Relaxed structures: amorphous Ga12Sb10Te45Se33

A learned potential made each cell by melting and quenching, and DFT then relaxed it at 0 K.

A cell of the glass, with its volume free (12 Ga, 10 Sb, 33 Se and 45 Te atoms), relaxed in r2SCAN+rVV10:
100
Lattice="14.7751 0 0 0 14.7751 0 0 0 14.7751" pbc="T T T"
Ga 9.124 5.762 0.213
Te 1.271 7.33 0.205
Se 6.6 13.791 0.275
Se 8.988 8.142 0.468
Te 4.088 9.646 0.453
Sb 8.471 12.059 0.679
Te 13.961 14.169 0.776
Se 12.075 8.652 1.093
Te 2.348 4.596 1.318
Se 12.945 5.282 1.333
Te 11.516 0.445 1.366
Ga 2.844 0.655 1.8
Se 4.83 1.96 1.805
Se 2.678 12.994 1.973
Ga 6.441 0.275 2.298
Te 14.476 3.458 2.346
Se 9.905 4.802 2.331
Te 2.212 8.85 2.37
Te 6.142 10.379 2.373
Sb 13.794 7.406 2.566
Se 8.501 1.468 2.7
Te 13.868 11.602 2.848
Te 6.352 6.788 2.859
Se 9.634 13.282 2.853
Te 7.684 3.895 3.243
Ga 4.485 12.181 3.408
Se 1.355 1.331 3.572
Te 11.974 2.19 3.6
Te 3.053 5.163 3.946
Se 5.833 13.916 4.346
Te 10.003 9.577 4.376
Te 8.126 11.761 4.37
Sb 1.197 13.018 4.526
Te 0.383 5.349 4.896
Te 8.265 6.777 4.891
Te 12.064 11.44 4.934
Te 12.172 7.106 4.976
Sb 3.367 2.092 5.134
Te 2.976 10.829 5.121
Te 12.379 0.245 5.538
Te 13.705 9.12 6.074
Sb 9.331 0.586 6.359
Se 3.231 14.418 6.392
Te 4.287 7.276 6.507
Te 9.95 3.361 6.573
Te 1.207 7.269 6.803
Se 1.614 2.921 6.914
Se 0.018 12.17 7.104
Te 5.792 3.697 7.235
Te 7.072 7.112 7.324
Te 8.01 10.998 7.471
Te 6.52 1.089 7.675
Te 5.465 12.007 7.83
Te 12.249 2.834 7.965
Sb 1.67 0.647 8.211
Te 12.844 13.337 8.367
Te 3.891 9.075 8.781
Se 9.839 14.767 8.839
Se 11.421 11.313 8.91
Se 0.315 5.233 9.161
Sb 3.751 3.85 9.306
Te 1.896 12.035 9.323
Te 11.273 6.597 9.38
Se 7.935 9.565 9.592
Ga 8.145 1.476 9.744
Se 14.528 9.111 9.855
Se 3.488 1.343 9.967
Se 8.642 3.825 10.118
Ga 13.703 6.846 10.345
Te 5.924 13.108 10.326
Te 14.495 3.123 10.586
Te 11.551 3.632 10.634
Te 4.451 6.977 10.607
Ga 12.719 10.492 10.764
Sb 0.39 13.796 11.118
Sb 8.265 11.591 11.184
Te 3.414 10.717 11.405
Se 7.843 7.103 11.52
Se 4.934 4.081 11.677
Se 2.112 6.743 11.676
Ga 1.368 9.062 11.704
Se 7.195 0.679 11.802
Se 11.372 1.2 11.797
Ga 10.302 7.058 11.756
Ga 7.275 4.685 11.966
Se 13.57 12.138 12.293
Se 11.2 9.344 12.372
Se 13.926 6.336 12.683
Te 2.594 13.559 12.946
Se 6.85 10.639 13.173
Se 10.81 5.34 13.329
Sb 9.252 1.121 13.377
Te 14.257 1.485 13.534
Ga 7.322 8.275 13.616
Te 10.311 13.299 13.6
Ga 13.04 8.353 13.702
Se 0.35 9.681 13.833
Te 2.254 1.438 14.02
Se 7.099 4.553 14.363
Te 5.189 7.029 14.617

A cell of the glass, with its volume free (12 Ga, 10 Sb, 33 Se and 45 Te atoms), relaxed in r2SCAN+rVV10:
100
Lattice="14.8715 0 0 0 14.8715 0 0 0 14.8715" pbc="T T T"
Te 9.323 1.37 0.133
Te 8.277 7.009 0.149
Te 2.01 7.131 0.115
Te 14.069 8.322 0.174
Te 5.99 2.671 0.425
Sb 4.873 11.701 0.713
Sb 11.15 13.604 0.738
Te 0.77 12.111 0.878
Te 6.889 0.118 1.122
Te 13.051 4.055 1.152
Se 4.07 14.019 1.425
Te 3.512 3.02 1.494
Se 11.634 11.079 1.722
Ga 13.935 10.375 1.844
Te 14.44 14.441 1.985
Se 9.38 4.307 2.402
Se 11.217 7.795 2.408
Te 2.76 10.348 2.387
Se 0.292 4.263 2.547
Sb 6.626 8.613 2.927
Te 7.327 11.345 3.107
Te 0.156 6.98 3.229
Se 10.188 14.014 3.247
Sb 11.604 5.39 3.26
Te 12.106 1.385 3.796
Se 5.698 4.585 3.91
Ga 11.425 12.089 3.992
Se 14.302 9.578 4.122
Sb 4.823 13.614 4.212
Ga 8.101 5.048 4.267
Ga 11.964 8.747 4.48
Te 2.355 12.026 4.548
Se 8.285 7.514 4.644
Te 4.362 8.747 4.603
Te 3.183 1.062 4.704
Te 7.342 0.915 4.804
Te 14.046 3.279 5.041
Se 13.57 12.635 5.05
Ga 5.342 2.503 5.268
Se 2.491 4.886 5.392
Ga 4.533 6.171 5.375
Se 10.613 10.431 5.498
Te 12.988 0.017 6.042
Te 14.742 6.35 5.986
Sb 7.476 11.164 6.085
Te 12.012 6.883 6.357
Se 8.729 4.48 6.467
Se 5.383 12.51 6.774
Se 9.128 13.018 6.776
Ga 7.712 6.57 6.945
Te 12.266 3.359 7.271
Se 5.422 6.653 7.532
Sb 7.471 14.864 7.501
Ga 2.978 3.991 7.571
Se 5.137 2.903 7.681
Te 1.598 12.786 7.816
Sb 3.575 0.495 7.86
Se 9.674 1.355 7.867
Se 1.447 2.065 7.902
Te 9.282 7.801 8.647
Se 12.773 11.085 8.617
Te 14.361 4.598 8.652
Te 3.585 9.469 9.083
Te 7.423 9.736 9.13
Se 2.48 5.635 9.202
Se 1.17 9.004 9.596
Se 13.627 14.865 9.643
Te 3.54 12.146 9.839
Te 13.059 6.74 9.877
Sb 14.581 12.471 9.946
Ga 9.43 1.897 10.176
Se 10.795 3.876 10.294
Te 9.086 11.673 10.327
Se 3.383 0.445 10.526
Sb 1.229 1.863 10.676
Te 11.454 10.381 10.702
Te 6.959 2.404 10.968
Se 7 6.431 11.143
Se 10.171 14.653 11.215
Te 2.805 4.262 11.418
Ga 12.514 0.002 11.788
Te 1.534 7.553 12.08
Te 6.37 14.582 12.078
Te 5.707 11.725 12.225
Te 13.769 5.823 12.331
Te 5.08 7.805 12.533
Te 7.51 4.572 12.716
Te 11.1 4.449 12.797
Te 0.039 9.804 12.78
Se 13.295 13.032 13.147
Se 13.061 1.846 13.199
Ga 8.744 14.421 13.203
Se 3.429 11.493 13.371
Se 1.766 0.504 13.461
Te 10.633 7.078 13.536
Te 7.225 9.275 13.814
Te 1.812 2.962 14.182
Ga 14.342 0.098 14.251
Se 4.554 6.108 14.27
Se 9.238 12.348 14.306

A cell of the glass, with its volume free (12 Ga, 10 Sb, 33 Se and 45 Te atoms), relaxed in r2SCAN+rVV10:
100
Lattice="14.8471 0 0 0 14.8471 0 0 0 14.8471" pbc="T T T"
Se 14.361 13.748 0.413
Ga 9.42 7.841 0.503
Se 10.243 10.117 0.522
Ga 1.001 4.083 0.604
Ga 12.994 6.236 0.76
Sb 13.731 11.2 0.888
Te 6.281 4.038 1.164
Te 3.241 7.212 1.192
Te 6.839 13.428 1.334
Se 10.846 14.086 1.429
Sb 2.667 0.744 1.533
Se 1.356 10.554 1.464
Se 10.675 6.056 1.555
Sb 12.665 1.093 1.808
Se 13.825 4.275 1.853
Se 13.674 8.197 1.996
Se 2.677 3.238 2.138
Se 7.683 7.52 2.317
Ga 6.684 9.7 2.293
Te 7.265 0.786 2.959
Te 8.473 11.549 2.958
Se 10.857 2.443 3.255
Ga 11.835 7.477 3.291
Se 13.186 11.856 3.412
Se 4.611 9.592 3.481
Sb 1.011 12.039 3.56
Sb 9.918 0.063 3.705
Se 3.681 0.383 3.905
Te 1.215 6.52 3.929
Te 4.254 12.66 3.927
Se 5.081 5.803 3.974
Te 13.849 14.727 4.189
Se 10.582 9.112 4.448
Ga 8.768 7.582 4.567
Se 12.244 5.694 4.895
Te 14.522 2.551 4.962
Ga 5.165 8.007 5.2
Te 9.237 5.108 5.304
Ga 3.078 5.708 5.523
Se 1.448 10.247 5.469
Te 7.351 12.18 5.577
Te 6.563 4.386 5.667
Te 14.307 6.591 6.077
Se 7.267 8.541 6.218
Te 12.088 2.555 6.393
Se 3.206 3.446 6.371
Sb 13.756 10.215 6.489
Te 3.41 12.043 6.549
Te 6.122 1.035 6.569
Te 9.86 12.339 6.726
Se 3.617 7.567 6.946
Se 13.604 12.686 7.333
Se 1.699 0.264 7.562
Sb 0.978 2.716 7.668
Te 10.276 9.787 7.775
Te 5.751 13.438 7.86
Te 9.612 1.148 8.185
Sb 6.888 6.84 8.497
Te 7.157 2.605 8.561
Se 12.892 3.395 8.679
Se 14.391 9.18 8.752
Te 4.397 4.258 8.938
Te 9.285 5.553 9.439
Te 11.474 7.177 9.622
Sb 14.178 11.783 9.747
Se 2.287 11.904 9.67
Ga 2.028 14.369 9.849
Te 1.063 6.198 9.947
Te 6.622 9.088 10.129
Te 3.269 7.862 10.207
Te 11.258 1.858 10.278
Te 9.145 10.422 10.27
Se 11.414 12.35 10.346
Te 7.824 14.131 10.372
Te 2.176 3.678 10.591
Se 3.815 0.778 10.796
Te 14.516 14.605 10.996
Te 5.842 5.353 11.173
Te 6.125 12.484 11.842
Ga 2.155 10.969 11.948
Te 7.089 2.951 12.043
Se 12.046 4.586 12.049
Sb 10.94 8.672 12.076
Te 9.443 0.325 12.387
Se 3.287 8.951 12.504
Se 14.642 10.812 12.62
Ga 4.306 14.231 12.649
Te 11.252 12.973 12.773
Te 13.309 6.618 13.035
Se 9.005 7.276 13.021
Ga 0.282 13.173 13.09
Te 0.54 2.372 13.43
Te 12.645 2.562 13.538
Se 2.684 12.711 13.59
Te 8.487 11.287 13.803
Te 8.386 3.882 14.301
Se 1.55 6.195 14.427
Te 5.087 0.776 14.749
Te 5.461 6.358 14.673
Te 6.023 10.203 14.667

A cell of the glass, with its volume free (12 Ga, 10 Sb, 33 Se and 45 Te atoms), relaxed in r2SCAN+rVV10:
100
Lattice="14.8323 0 0 0 14.8323 0 0 0 14.8323" pbc="T T T"
Se 13.613 1.099 0.495
Se 9.891 14.082 0.618
Te 14.825 7.285 0.905
Te 4.807 13.393 0.995
Te 2.079 12.646 1.17
Ga 12.158 14.191 1.327
Se 10.708 3.039 1.449
Te 6.287 8.264 1.612
Te 13.399 11.859 1.554
Ga 9.295 5.028 1.72
Ga 6.885 2.354 1.913
Te 2.659 7.556 1.974
Te 4.254 1.88 2.155
Te 8.499 9.713 2.346
Se 7.139 4.65 2.648
Te 0.98 14.776 2.571
Se 10.792 6.49 2.973
Sb 3.784 10.204 3.004
Te 1.32 3.782 3.328
Te 13.787 5.245 3.341
Se 7.961 0.768 3.402
Ga 10.109 1.818 3.443
Se 12.095 0.394 3.597
Te 5.628 12.512 3.555
Te 3.293 5.673 4.008
Se 13.196 9.052 4.131
Se 10.064 11.758 4.329
Te 9.206 7.912 4.381
Te 5.4 8.226 4.369
Se 1.82 10.351 4.697
Te 4.734 0.233 4.902
Ga 11.153 9.754 5.067
Ga 11.651 13.348 5.085
Te 2.039 14.476 5.144
Se 10.134 3.417 5.274
Ga 13.796 7.059 5.307
Se 13.9 12.686 5.461
Sb 7.286 3.22 5.559
Te 4.214 3.044 5.755
Se 13.572 2.571 6.102
Te 6.918 10.589 6.501
Sb 8.065 14.265 6.487
Se 0.863 7.616 6.625
Ga 11.308 1.951 6.772
Se 7.094 5.531 6.824
Se 11.994 6.229 6.832
Te 2.51 11.658 6.793
Sb 14.032 10.72 7.147
Se 10.704 14.444 7.064
Sb 1.667 5.264 7.255
Se 11.407 10.16 7.475
Te 5.32 8.568 7.639
Se 7.527 1.638 7.723
Ga 13.107 4.252 7.793
Te 14.83 0.682 7.903
Sb 9.067 5.162 8.459
Ga 11.628 7.946 8.596
Te 7.623 12.374 8.568
Te 3.058 9.718 8.75
Te 4.044 0.098 8.829
Te 3.979 3.062 8.762
Se 3.608 5.916 8.788
Se 11.472 2.907 9.039
Se 9.284 7.662 9.127
Se 0.024 4.651 9.315
Se 13.949 11.824 9.538
Te 1.196 13.43 9.512
Ga 13.115 1.162 9.855
Se 11.608 14.183 10.374
Se 7.773 4.206 10.507
Te 13.359 8.355 10.523
Se 10.347 10.902 10.746
Sb 9.582 0.972 10.831
Te 6.272 9.859 11.018
Te 6.454 6.355 11.055
Sb 5.454 0.746 11.167
Se 4.397 3.147 11.462
Te 13.296 5.827 11.534
Te 14.739 2.116 11.664
Se 8.165 13.923 11.933
Te 3.06 12.04 12.02
Te 2.023 5.246 12.107
Sb 8.94 9.232 12.066
Se 10.816 2.188 12.744
Te 3.358 7.653 12.674
Sb 10.315 12.615 12.812
Te 3.484 14.581 12.934
Te 14.656 14.783 13.312
Te 4.992 10.492 13.372
Te 0.931 8.876 13.544
Te 6.565 6.124 13.77
Te 13.04 10.802 13.856
Te 9.34 5.96 14.043
Se 12.541 6.551 14.136
Se 8.704 10.949 14.083
Te 11.124 8.684 14.412
Se 7.229 1.916 14.451
Ga 9.571 1.528 14.628
Te 4.172 3.534 14.739
Te 1.552 4.298 14.724

A cell of the glass, with its volume free (12 Ga, 10 Sb, 33 Se and 45 Te atoms), relaxed in r2SCAN+rVV10:
100
Lattice="14.7462 0 0 0 14.7462 0 0 0 14.7462" pbc="T T T"
Te 9.338 7.953 0.133
Te 0.36 6.221 0.269
Te 3.078 5.33 0.469
Te 12.838 14.684 0.75
Sb 7.542 0.21 0.895
Se 11.688 8.527 1.078
Sb 3.502 8.759 1.089
Te 0.55 9.204 1.149
Te 3.285 0.892 1.333
Se 0.786 11.908 1.347
Se 12.031 3.595 1.479
Se 8.819 2.321 1.626
Te 6.688 10.953 1.886
Te 3.914 11.493 1.887
Te 1.043 2.837 2.058
Te 13.528 5.393 2.439
Te 7.659 7.795 2.403
Te 11.879 12.872 2.749
Te 0.006 0.443 2.911
Se 5.815 4.35 2.999
Se 5.931 14.675 2.955
Te 9.223 13.525 3.281
Sb 10.708 9.077 3.463
Te 8.398 5.257 3.633
Ga 9.275 1.421 3.824
Ga 5.905 2.119 4.044
Se 5.237 7.917 4.126
Se 10.783 6.678 4.429
Ga 1.942 3.404 4.519
Se 2.397 5.701 4.466
Se 11.446 1.994 4.604
Ga 4.734 5.634 4.826
Te 13.163 9.776 4.763
Se 3.615 1.684 4.878
Te 2.389 9.998 5.007
Te 6.52 11.578 5.129
Se 1.649 12.427 5.281
Se 7.736 2.142 5.505
Sb 14 7.22 5.743
Ga 4.925 9.587 5.815
Se 8.517 10.184 5.965
Te 0.018 2.754 6.16
Sb 11.084 12.175 6.15
Sb 7.894 6.31 6.37
Se 13.114 13.936 6.399
Sb 11.574 4.5 6.672
Ga 11.41 0.964 6.756
Se 5.683 5.069 6.926
Te 1.411 8.421 7.186
Se 4.96 14.018 7.236
Ga 2.772 13.061 7.296
Te 9.344 14.146 7.461
Te 4.152 1.665 7.557
Se 9.203 4.543 7.701
Se 12.64 6.718 7.884
Se 5.39 8.682 8.037
Te 1.464 3.959 8.227
Ga 7.694 9.646 8.157
Se 11.921 2.579 8.445
Te 11.627 10.663 8.537
Se 14.109 11.093 8.656
Ga 13.853 13.463 8.664
Se 1.339 14.521 8.729
Se 2.727 11.156 8.854
Se 9.23 8.139 9.045
Te 7.223 1.767 9.602
Ga 4.882 10.472 9.681
Se 7.147 11.511 9.671
Te 0.516 6.743 9.753
Sb 10.333 13.233 10.133
Se 12.556 14.456 10.405
Te 0.492 2.665 10.476
Ga 2.164 12.963 10.46
Te 4.629 1.535 10.612
Te 3.133 6.309 10.814
Te 13.123 4.701 11.02
Te 7.347 7.719 11.049
Se 13.946 8.541 11.128
Te 4.507 13.629 11.455
Te 9.12 5.395 11.599
Te 8.73 0.558 11.675
Ga 8.042 10.193 11.724
Se 0.432 12.307 11.945
Se 4.499 10.21 12.014
Te 10.63 10.364 12.14
Te 11.109 3.019 12.196
Te 6.756 4.038 12.217
Te 2.503 4.333 12.642
Te 12.372 7.061 12.563
Te 2.179 9.331 13.38
Te 5.669 7.59 13.488
Te 1.84 0.671 13.553
Se 14.327 1.709 13.631
Te 7.147 11.675 13.794
Sb 2.152 12.324 13.889
Se 10.461 14.069 13.875
Te 10.573 4.796 14.361
Se 6.401 5.31 14.449
Te 5.349 1.819 14.48
Sb 9.961 11.685 14.596

A cell of the glass, with its volume free (12 Ga, 10 Sb, 33 Se and 45 Te atoms), relaxed in r2SCAN+rVV10:
100
Lattice="14.7696 0 0 0 14.7696 0 0 0 14.7696" pbc="T T T"
Te 12.339 8.79 0.753
Se 14.74 5.543 1.088
Te 14.676 1.722 1.192
Ga 12.372 6.202 1.231
Sb 6.932 6.469 1.28
Te 0.697 13.013 1.295
Ga 10.465 13.747 1.26
Se 8.066 14.38 1.255
Te 11.2 1.552 1.422
Te 2.461 2.919 1.477
Se 8.692 4.336 1.474
Ga 6.934 12.237 1.466
Se 5.041 8.716 1.658
Se 1.397 10.562 1.728
Te 4.106 0.644 1.946
Sb 3.123 7.043 2.196
Se 8.229 10.437 2.377
Se 4.853 12.579 2.564
Te 4.899 4.821 3.005
Se 11.251 12.531 3.156
Se 11.699 5.406 3.412
Ga 8.062 0.234 3.581
Ga 6.548 9.125 3.619
Te 7.647 4.006 3.884
Se 7.911 7.172 3.853
Te 10.196 1.711 4.014
Se 14.248 10.969 4.111
Ga 9.331 11.625 4.184
Te 13.958 14.708 4.245
Te 6.079 1.696 4.346
Sb 13.41 2.731 4.258
Sb 2.117 10.717 4.328
Te 1.359 3.914 4.534
Sb 10.996 7.586 4.619
Te 2.079 7.893 4.648
Ga 5.626 12.402 4.848
Se 7.898 13.279 5.202
Te 2.104 14.121 5.251
Se 5.451 10.092 5.453
Se 13.296 8.041 5.915
Te 2.751 2.01 5.995
Te 9.496 10.011 6.273
Te 12.854 11.188 6.284
Te 4.385 5.766 6.369
Se 4.396 13.635 6.506
Te 12.677 13.994 6.639
Se 10.094 6.29 6.693
Se 12.575 2.682 6.799
Se 0.457 5.183 6.854
Te 6.628 4.354 7.403
Te 9.26 2.498 7.611
Te 2.453 11.104 7.638
Sb 12.401 6.656 7.908
Se 9.153 11.925 7.92
Te 0.029 3.064 8.059
Se 7.975 0.411 8.274
Se 1.013 9.062 8.413
Te 6.833 8.593 8.472
Te 3.676 6.435 8.976
Te 5.505 2.437 9.126
Sb 13.904 10.611 9.328
Ga 7.7 10.849 9.528
Te 14.526 14.593 9.471
Te 11.689 8.871 9.58
Sb 4.318 10.048 9.641
Te 3.077 3.747 9.68
Se 10.528 2.465 9.861
Se 5.728 12.164 9.995
Se 11.235 13.182 9.989
Ga 9.598 0.248 10.142
Te 2.338 0.415 10.44
Te 0.462 6.191 10.542
Te 7.033 6.718 10.732
Se 9.502 6.171 10.944
Te 13.847 2.947 11.521
Se 9.038 10.446 11.532
Te 2.363 11.586 11.814
Sb 12.935 13.794 11.888
Se 8.216 14.66 12.033
Te 14.613 10.506 12.208
Te 13.087 5.618 12.254
Se 5.226 8.661 12.445
Te 2.329 6.53 12.591
Te 5.126 1.244 12.697
Te 11.84 1.515 12.799
Ga 8.908 12.558 12.848
Sb 1.066 1.083 13.032
Se 12.018 8.47 12.968
Ga 10.076 6.963 13.126
Ga 7.33 9.612 13.078
Te 3.104 3.104 13.189
Te 5.901 5.215 13.414
Te 3.605 10.146 13.863
Se 6.742 11.868 13.868
Se 11.009 12.511 14.035
Te 6.986 2.846 14.299
Se 10.959 5.052 14.351
Te 0.716 7.639 14.583
Se 8.621 8.215 14.598
Te 2.902 13.931 14.611
